Relaxed surfaces of Lu2Ge2O7 (Fd-3m)

Miller indices refer to the conventional cell with roughly a = 9.8 Å. A slab's termination, or an adsorbate's site, needn't be the most stable one. Unless it was free, the lattice is the bulk crystal's, which may come from another functional.

A (331) slab (20 Ge, 20 Lu and 70 O atoms), relaxed in r2SCAN with the first 43 atoms held:
110
Lattice="6.94 0 0 3.47 15.1254 0 0 0 26.9194" pbc="T T F"
Ge 3.47 5.573 11.384
Ge 6.94 5.573 11.384
Lu 5.205 13.135 11.384
Ge 8.675 13.135 11.384
O 5.205 4.825 11.56
O 3.145 12.016 11.982
O 7.265 12.016 11.982
O 1.735 2.437 12.123
O 5.205 1.99 12.229
Lu 3.47 0.796 12.51
Lu 6.94 0.796 12.51
O 3.795 7.09 12.476
O 6.615 7.09 12.476
Ge 5.205 8.359 12.51
Lu 8.675 8.359 12.51
O 3.795 9.627 12.545
O 6.615 9.627 12.545
O 5.205 14.727 12.791
O 8.675 14.281 12.897
O 3.145 4.702 13.038
O 7.265 4.702 13.038
O 5.205 11.892 13.46
Ge 1.735 3.582 13.636
Lu 5.205 3.582 13.636
Ge 3.47 11.145 13.636
Ge 6.94 11.145 13.636
O 8.675 10.398 13.812
O 3.145 2.463 14.233
O 7.265 2.463 14.233
O 5.205 8.009 14.375
O 1.735 7.563 14.48
O 3.145 12.663 14.727
O 7.265 12.663 14.727
O 3.795 0.074 14.796
O 6.615 0.074 14.796
Lu 3.47 6.369 14.762
Lu 6.94 6.369 14.762
Lu 5.205 13.931 14.762
Ge 8.675 13.931 14.762
O 5.205 5.174 15.043
O 1.735 4.728 15.148
O 3.795 10.274 15.29
O 6.615 10.274 15.29
O 1.735 6.107 7.658
O 5.205 6.446 7.68
Lu 3.496 5.025 8.159
Lu 6.914 5.025 8.159
O 1.735 3.363 8.348
O 5.205 3.69 8.263
O 5.205 0.204 8.609
O 3.681 8.795 8.637
O 6.729 8.795 8.637
O 5.205 14.68 8.85
Lu 8.675 7.699 9.046
Ge 5.205 7.752 9.002
Ge 3.48 0.07 9.275
Ge 6.93 0.07 9.275
O 3.779 6.461 9.792
O 6.631 6.461 9.792
O 8.675 12.052 9.883
O 5.205 11.635 9.962
O 3.238 1.61 10.098
O 7.172 1.61 10.098
Ge 1.735 2.945 10.083
Lu 5.205 3.01 10.196
Lu 3.501 10.389 10.22
Lu 6.909 10.389 10.22
O 3.176 4.06 10.353
O 7.234 4.06 10.353
O 8.675 9.211 10.611
O 5.205 8.735 10.677
O 7.175 14.295 10.793
O 10.175 14.295 10.793
O 1.735 6.289 11.294
O 5.205 2.391 15.724
Lu 8.675 9.339 15.727
Ge 5.205 9.218 15.802
Ge 3.492 1.596 15.918
Ge 6.918 1.596 15.918
O 1.735 0.876 16.108
O 3.751 8.021 16.457
O 6.659 8.021 16.457
O 8.675 13.455 16.625
O 5.205 13.182 16.85
Ge 1.735 4.314 16.873
O 3.144 3.171 16.981
O 7.266 3.171 16.981
Lu 5.205 4.295 17.039
O 3.107 5.568 17.24
O 7.303 5.568 17.24
O 5.205 10.256 17.372
Lu 3.464 12.009 17.434
Lu 6.946 12.009 17.434
O 3.841 0.717 17.509
O 6.569 0.717 17.509
O 8.675 10.624 17.46
Ge 3.556 7.184 18.035
Ge 6.854 7.184 18.035
Ge 8.675 14.626 18.001
Lu 5.205 14.877 18.063
O 5.205 6.304 18.226
O 8.675 7.654 18.311
O 3.203 13.754 18.758
O 7.207 13.754 18.758
Ge 5.205 9.828 19.135
O 3.844 8.443 19.292
O 6.566 8.443 19.292
Lu 8.675 9.659 19.31
O 3.729 10.886 19.42
O 6.681 10.886 19.42

A (211) slab (24 Ge, 24 Lu and 84 O atoms), relaxed in r2SCAN:
132
Lattice="6.94 0 0 0 16.9995 0 0 0 27.2604" pbc="T T F"
O 3.084 8.757 7.503
O 0.38 9.272 7.643
O 4.901 1.103 7.801
Lu 3.708 3.023 7.807
O 0.408 5.319 7.793
Ge 6.818 10.951 7.818
O 3.172 5.02 7.884
O 5.166 10.674 8.27
O 5.19 14.957 8.339
O 2.025 2.024 8.448
Lu 4.959 8.356 8.42
Ge 1.793 8.471 8.627
O 1.747 14.935 8.6
Ge 5.161 16.673 8.716
Lu 1.776 0.005 8.942
O 5.185 6.217 9.094
O 0.375 11.928 9.257
O 0.416 7.534 9.415
Ge 6.917 5.648 9.452
Ge 3.467 5.657 9.528
O 3.154 11.943 9.515
O 3.07 7.469 9.618
Lu 3.401 14.084 9.641
Lu 0.052 14.205 9.675
O 6.667 16.686 9.695
O 3.756 16.607 9.829
O 3.895 3.598 9.852
O 6.534 3.765 9.886
O 1.741 9.566 10.131
O 1.759 5.139 10.24
Lu 1.567 2.922 10.402
O 5.165 9.131 10.46
Lu 5.015 11.301 10.47
Ge 1.797 11.38 10.617
O 5.234 13.434 10.655
Ge 5.248 2.914 10.836
O 1.652 13.211 11.043
O 1.754 0.449 11.069
O 6.622 1.808 11.375
O 3.808 5.975 11.432
O 6.637 6.101 11.384
Lu 0.029 8.509 11.439
O 3.927 1.786 11.539
Lu 3.507 8.468 11.628
Ge 0.008 0.004 11.728
O 0.314 10.899 11.726
Ge 3.505 16.977 11.72
O 3.145 10.836 11.835
O 3.136 15.125 11.81
O 0.365 15.187 11.756
O 5.228 16.48 12.207
O 5.252 3.799 12.382
O 1.727 3.486 12.529
Lu 1.734 5.644 12.454
Ge 5.235 5.706 12.583
O 1.716 7.793 12.575
Lu 5.154 14.096 12.674
Ge 1.728 14.158 12.657
O 5.179 7.54 12.974
O 5.184 11.76 13.041
O 0.295 13.216 13.413
O 3.18 0.387 13.489
O 0.325 0.455 13.469
O 3.135 13.178 13.45
Lu 3.495 2.809 13.562
Ge 6.931 11.342 13.578
Lu 0.025 2.858 13.698
Ge 3.461 11.324 13.682
O 3.795 5.211 13.792
O 6.65 5.28 13.771
O 3.765 9.45 13.847
O 6.605 9.488 13.81
O 1.714 10.906 14.219
O 1.709 15.126 14.286
Ge 5.198 8.508 14.604
Lu 1.684 8.57 14.587
O 5.197 2.181 14.731
O 5.186 14.873 14.685
Ge 1.765 16.96 14.677
Lu 5.204 0.022 14.806
O 1.782 1.867 14.878
O 1.758 6.186 15.054
O 6.615 11.83 15.425
Ge 0.035 5.689 15.54
Ge 3.478 5.662 15.533
O 3.835 7.479 15.505
O 6.606 7.541 15.45
O 3.784 11.767 15.534
Lu 0.037 14.198 15.632
O 0.457 3.881 15.721
Lu 3.499 14.157 15.821
O 0.338 16.691 15.828
O 3.152 3.858 15.885
O 3.167 16.565 15.876
O 5.224 5.218 16.192
O 5.122 9.455 16.218
Ge 1.778 2.752 16.424
O 1.764 9.232 16.606
Ge 5.267 11.286 16.644
Lu 1.545 11.365 16.791
O 1.695 13.535 16.801
Lu 5.037 2.745 16.858
O 5.229 0.528 17.02
O 5.211 13.1 17.129
O 3.064 1.901 17.375
O 0.425 2.069 17.408
O 0.286 6.059 17.431
O 3.197 5.98 17.566
Lu 3.522 8.461 17.585
Lu 6.871 8.582 17.619
O 6.54 15.197 17.643
Ge 6.937 0.009 17.733
O 6.624 10.723 17.745
Ge 3.447 0.019 17.808
O 3.886 15.132 17.845
O 3.845 10.738 18.003
O 1.715 16.449 18.166
Lu 5.246 5.662 18.319
Ge 1.691 5.993 18.544
Ge 5.263 14.195 18.633
O 5.217 7.731 18.66
O 5.495 3.643 18.812
Lu 1.489 14.31 18.84
O 1.72 7.709 18.921
O 1.696 11.992 18.991
O 6.642 0.646 19.376
Ge 3.348 11.715 19.442
O 3.878 0.347 19.468
Lu 0.238 2.643 19.454
O 1.431 4.564 19.46
O 3.85 13.394 19.618
O 6.554 13.909 19.757

A (331) slab (20 Ge, 20 Lu and 70 O atoms), relaxed in r2SCAN with the first 45 atoms held:
110
Lattice="6.94 0 0 3.47 15.1254 0 0 0 28.2558" pbc="T T F"
O 5.205 14.727 11.876
O 8.675 14.281 11.982
O 3.145 4.702 12.123
O 7.265 4.702 12.123
O 5.205 11.892 12.545
Ge 1.735 3.582 12.721
Lu 5.205 3.582 12.721
Ge 3.47 11.145 12.721
Ge 6.94 11.145 12.721
O 8.675 10.398 12.897
O 3.145 2.463 13.318
O 7.265 2.463 13.318
O 5.205 8.009 13.46
O 1.735 7.563 13.565
Lu 3.47 6.369 13.846
Lu 6.94 6.369 13.846
O 3.145 12.663 13.812
O 7.265 12.663 13.812
Lu 5.205 13.931 13.846
Ge 8.675 13.931 13.846
O 3.795 0.074 13.881
O 6.615 0.074 13.881
O 5.205 5.174 14.128
O 1.735 4.728 14.233
O 3.795 10.274 14.375
O 6.615 10.274 14.375
O 5.205 2.339 14.796
Ge 3.47 1.592 14.972
Ge 6.94 1.592 14.972
Ge 5.205 9.155 14.972
Lu 8.675 9.155 14.972
O 1.735 0.845 15.148
O 3.795 8.035 15.57
O 6.615 8.035 15.57
O 8.675 13.582 15.711
O 5.205 13.135 15.817
O 3.145 3.11 16.064
O 7.265 3.11 16.064
Ge 1.735 4.378 16.098
Lu 5.205 4.378 16.098
O 3.145 5.647 16.133
O 7.265 5.647 16.133
Lu 3.47 11.941 16.098
Lu 6.94 11.941 16.098
O 8.675 10.747 16.38
O 3.708 8.58 7.737
O 6.702 8.58 7.737
Lu 1.735 7.456 8.336
Ge 5.205 7.749 8.398
O 3.817 6.401 8.912
O 6.593 6.401 8.912
O 5.205 11.548 8.992
O 8.675 11.843 8.95
Lu 3.432 10.492 9.276
Lu 6.978 10.492 9.276
O 8.675 9.06 9.636
O 5.205 8.779 9.871
O 7.159 14.26 9.933
O 10.191 14.26 9.933
O 1.735 6.106 10.217
Ge 8.675 13.212 10.337
Lu 5.205 13.161 10.393
Ge 3.565 5.711 10.569
Ge 6.845 5.711 10.569
O 5.205 4.915 10.78
O 3.131 11.95 11.092
O 7.279 11.95 11.092
O 1.735 2.365 11.232
O 5.205 2.014 11.336
Lu 3.482 0.816 11.466
Lu 6.928 0.816 11.466
Ge 5.205 8.442 11.638
Lu 8.675 8.518 11.626
O 3.762 7.146 11.659
O 6.648 7.146 11.659
O 3.775 9.6 11.752
O 6.635 9.6 11.752
O 5.205 10.323 16.525
O 3.772 0.701 16.632
O 6.638 0.701 16.632
Lu 5.205 14.859 17.034
Ge 3.552 7.183 17.122
Ge 6.858 7.183 17.122
Ge 8.675 14.745 17.134
O 8.675 7.748 17.301
O 5.205 6.431 17.41
O 3.204 13.514 17.785
O 7.206 13.514 17.785
O 1.735 3.872 18.023
O 5.205 3.519 18.084
Lu 3.443 2.439 18.318
Lu 6.967 2.439 18.318
O 3.789 8.621 18.326
O 6.621 8.621 18.326
Ge 5.205 9.848 18.261
Lu 8.675 9.895 18.426
O 5.205 0.64 18.634
O 1.735 1.025 18.691
O 3.81 11.036 18.696
O 6.6 11.036 18.696
Ge 3.389 12.772 19.415
Ge 7.021 12.772 19.415
O 8.675 11.887 19.596
O 5.205 13.196 19.677
Ge 5.205 0.425 20.406
Lu 1.735 0.208 20.57
O 3.707 1.465 20.619
O 6.703 1.465 20.619
O 7.308 14.109 20.589
O 10.042 14.109 20.589

A (110) slab (12 Ge, 12 Lu and 42 O atoms), relaxed in r2SCAN with the first 22 atoms held:
66
Lattice="6.94 0 0 0 9.8146 0 0 0 24.2396" pbc="T T F"
Lu 0 0 11.09
Lu 3.47 0 11.09
O 5.205 1.227 11.09
O 1.735 1.686 11.09
O 5.205 4.14 11.09
Ge 0 4.907 11.09
Ge 3.47 4.907 11.09
O 1.735 5.675 11.09
O 5.205 8.129 11.09
O 1.735 8.588 11.09
O 0.325 3.68 12.5
O 3.145 3.68 12.5
O 3.795 6.134 12.5
O 6.615 6.134 12.5
Ge 1.735 2.454 12.825
Lu 5.205 2.454 12.825
Lu 1.735 7.361 12.825
Ge 5.205 7.361 12.825
O 0.325 1.227 13.15
O 3.145 1.227 13.15
O 3.795 8.588 13.15
O 6.615 8.588 13.15
O 5.205 0.285 7.146
O 1.735 9.53 7.146
O 1.735 3.335 7.632
O 5.205 3.662 7.588
O 1.735 6.153 7.588
O 5.205 6.479 7.632
Ge 0 0 7.758
Ge 3.47 0 7.758
Lu 0 4.907 7.764
Lu 3.47 4.907 7.764
O 0.225 1.29 8.971
O 3.245 1.29 8.971
O 3.695 8.525 8.971
O 6.715 8.525 8.971
Ge 1.735 2.556 9.285
Ge 5.205 7.259 9.285
Lu 5.205 2.624 9.401
Lu 1.735 7.19 9.401
O 0.304 3.694 9.695
O 3.166 3.694 9.695
O 3.774 6.121 9.695
O 6.636 6.121 9.695
O 1.735 3.305 14.512
O 5.205 6.51 14.512
Ge 0 0 14.604
Ge 3.47 0 14.604
O 5.205 0.792 14.561
O 1.735 9.022 14.561
O 5.205 3.611 14.664
O 1.735 6.204 14.664
Lu 0 4.907 14.918
Lu 3.47 4.907 14.918
O 0.374 1.223 15.948
O 3.096 1.223 15.948
O 3.844 8.592 15.948
O 6.566 8.592 15.948
Ge 1.735 2.505 16.135
Ge 5.205 7.309 16.135
Lu 5.205 2.276 16.262
Lu 1.735 7.538 16.262
O 0.267 3.517 16.658
O 3.203 3.517 16.658
O 3.737 6.298 16.658
O 6.673 6.298 16.658

A (111) slab (8 Ge, 8 Lu and 28 O atoms), relaxed in r2SCAN with the first 19 atoms held:
44
Lattice="6.94 0 0 -3.47 6.0102 0 0 0 25.1564" pbc="T T F"
O 1.735 3.005 10.188
Lu 0 2.003 10.897
Lu 3.47 2.003 10.897
Ge -1.735 5.009 10.897
Lu 1.735 5.009 10.897
O 5.205 1.002 11.605
O 1.735 0.627 11.87
O -0.325 4.194 11.87
O 3.795 4.194 11.87
O 0.325 2.191 13.286
O 3.145 2.191 13.286
O 1.735 4.634 13.286
Ge 1.735 1.002 13.73
Lu 5.205 1.002 13.73
Ge 0 4.007 13.73
Ge 3.47 4.007 13.73
O -1.735 3.38 14.173
O -3.145 5.823 14.173
O -0.325 5.823 14.173
O 1.735 0.631 7.528
O -0.321 4.192 7.528
O 3.791 4.192 7.528
Lu 1.735 3.005 7.986
Ge -1.735 3.089 8.087
Ge -3.397 5.968 8.087
Ge -0.073 5.968 8.087
O -0.323 1.817 8.25
O 3.793 1.817 8.25
O 1.735 5.381 8.25
O -1.735 3.369 9.88
O -3.155 5.828 9.88
O -0.315 5.828 9.88
O 1.735 1.388 15.53
O 0.334 3.814 15.53
O 3.136 3.814 15.53
O 5.205 1.002 15.778
Lu -1.735 3.025 16.603
Lu -3.453 6 16.603
Lu -0.017 6 16.603
Ge 1.735 3.005 16.665
O -1.735 5.009 17.283
O 0.228 2.135 17.425
O 3.242 2.135 17.425
O 1.735 4.745 17.425

A (111) slab (32 Ge, 32 Lu and 112 O atoms), relaxed in r2SCAN with the first 76 atoms held:
176
Lattice="13.88 0 0 -6.94 12.0204 0 0 0 26.573" pbc="T T F"
Ge 0 0 11.427
Ge 3.47 0 11.427
Ge 6.94 0 11.427
Ge 10.41 0 11.427
Ge -1.735 3.005 11.427
Lu 1.735 3.005 11.427
Ge 5.205 3.005 11.427
Lu 8.675 3.005 11.427
Ge -3.47 6.01 11.427
Ge 0 6.01 11.427
Ge 3.47 6.01 11.427
Ge 6.94 6.01 11.427
Ge -5.205 9.015 11.427
Lu -1.735 9.015 11.427
Ge 1.735 9.015 11.427
Lu 5.205 9.015 11.427
O -0.325 1.816 11.87
O 3.795 1.816 11.87
O 6.615 1.816 11.87
O 10.735 1.816 11.87
O 1.735 5.383 11.87
O 8.675 5.383 11.87
O -3.795 7.826 11.87
O 0.325 7.826 11.87
O 3.145 7.826 11.87
O 7.265 7.826 11.87
O -1.735 11.394 11.87
O 5.205 11.394 11.87
O -1.735 3.38 13.286
O 5.205 3.38 13.286
O -3.145 5.823 13.286
O -0.325 5.823 13.286
O 3.795 5.823 13.286
O 6.615 5.823 13.286
O -5.205 9.39 13.286
O 1.735 9.39 13.286
O -6.615 11.833 13.286
O -3.795 11.833 13.286
O 0.325 11.833 13.286
O 3.145 11.833 13.286
O 1.735 3.005 13.552
O 8.675 3.005 13.552
O -1.735 9.015 13.552
O 5.205 9.015 13.552
Lu 0 2.003 14.26
Lu 3.47 2.003 14.26
Lu 6.94 2.003 14.26
Lu 10.41 2.003 14.26
Ge -1.735 5.009 14.26
Lu 1.735 5.009 14.26
Ge 5.205 5.009 14.26
Lu 8.675 5.009 14.26
Lu -3.47 8.014 14.26
Lu 0 8.014 14.26
Lu 3.47 8.014 14.26
Lu 6.94 8.014 14.26
Ge -5.205 11.019 14.26
Lu -1.735 11.019 14.26
Ge 1.735 11.019 14.26
Lu 5.205 11.019 14.26
O 5.205 1.002 14.968
O 12.145 1.002 14.968
O 1.735 7.012 14.968
O 8.675 7.012 14.968
O 1.735 0.627 15.233
O 8.675 0.627 15.233
O -0.325 4.194 15.233
O 3.795 4.194 15.233
O 6.615 4.194 15.233
O 10.735 4.194 15.233
O -1.735 6.637 15.233
O 5.205 6.637 15.233
O -3.795 10.204 15.233
O 0.325 10.204 15.233
O 3.145 10.204 15.233
O 7.265 10.204 15.233
O -0.236 1.87 7.71
O 10.646 1.87 7.71
O 1.733 5.279 7.71
O 8.677 5.279 7.71
O -3.703 7.876 7.71
O 0.233 7.876 7.71
O 3.24 7.881 7.687
O 7.17 7.881 7.687
O 5.205 11.285 7.687
O -1.735 5.009 7.884
O 5.205 5.016 7.863
O -5.211 11.015 7.863
O 1.741 11.015 7.863
Ge 12.145 1.019 8.421
Ge 1.72 7.003 8.421
Ge 8.69 7.003 8.421
Lu 5.205 7.061 8.463
Lu 3.513 9.992 8.463
Lu 6.897 9.992 8.463
Lu -0.015 4.015 8.564
Lu 10.425 4.015 8.564
Lu -1.735 6.995 8.564
Lu 1.444 0.895 8.703
Lu 8.966 0.895 8.703
Ge 5.205 1.002 8.661
Lu 3.417 4.313 8.703
Lu 6.993 4.313 8.703
Lu -3.708 9.818 8.703
Lu 0.238 9.818 8.703
O 1.857 2.934 9.297
O 8.553 2.934 9.297
O -1.735 9.157 9.297
O 5.205 9.015 9.355
O 3.785 0.182 9.555
O 6.625 0.182 9.555
O 10.756 0.171 9.63
O 13.534 0.171 9.63
O 5.205 2.641 9.555
O 12.145 2.641 9.622
O 0.315 6.192 9.622
O 3.149 6.224 9.63
O 7.261 6.224 9.63
O 10.095 6.192 9.622
O 1.76 8.631 9.63
O 8.65 8.631 9.63
O 1.741 0.633 11.053
O 8.669 0.633 11.053
O -0.304 4.182 11.071
O 3.792 4.186 11.053
O 6.618 4.186 11.053
O 10.714 4.182 11.071
O 5.205 6.619 11.066
O -1.735 6.661 11.071
O -3.786 10.206 11.053
O 0.316 10.206 11.053
O 3.13 10.213 11.066
O 7.28 10.213 11.066
O 3.724 8.16 16.576
O 6.686 8.16 16.576
O 5.205 10.725 16.576
O 0.345 2.244 16.865
O 3.12 2.205 16.937
O 7.29 2.205 16.937
O 10.065 2.244 16.865
O 1.699 4.589 16.865
O 8.711 4.589 16.865
O -3.089 8.192 16.865
O -0.381 8.192 16.865
O -1.735 10.615 16.937
Ge 1.713 0.912 17.005
Ge 8.697 0.912 17.005
Ge -0.09 4.059 17.008
Ge 3.537 4.07 17.005
Ge 6.873 4.07 17.005
Ge 10.5 4.059 17.008
Ge -1.735 6.908 17.008
Ge -3.558 10.043 17.005
Ge 0.088 10.043 17.005
Lu 12.145 0.855 17.171
Lu 5.205 1.002 17.18
Lu 1.862 7.085 17.171
Ge 5.205 7.054 17.169
Lu 8.548 7.085 17.171
Ge 3.507 9.996 17.169
Ge 6.903 9.996 17.169
O 5.205 3.35 17.527
O 3.732 5.764 17.533
O 6.678 5.764 17.533
O -5.123 9.365 17.533
O 1.653 9.365 17.533
O -3.769 11.848 17.527
O 0.299 11.848 17.527
O -6.596 11.917 17.533
O 3.126 11.917 17.533
O -1.735 3.397 17.579
O -3.131 5.814 17.579
O -0.339 5.814 17.579
O 5.205 7.567 18.834
O 3.951 9.739 18.834
O 6.459 9.739 18.834
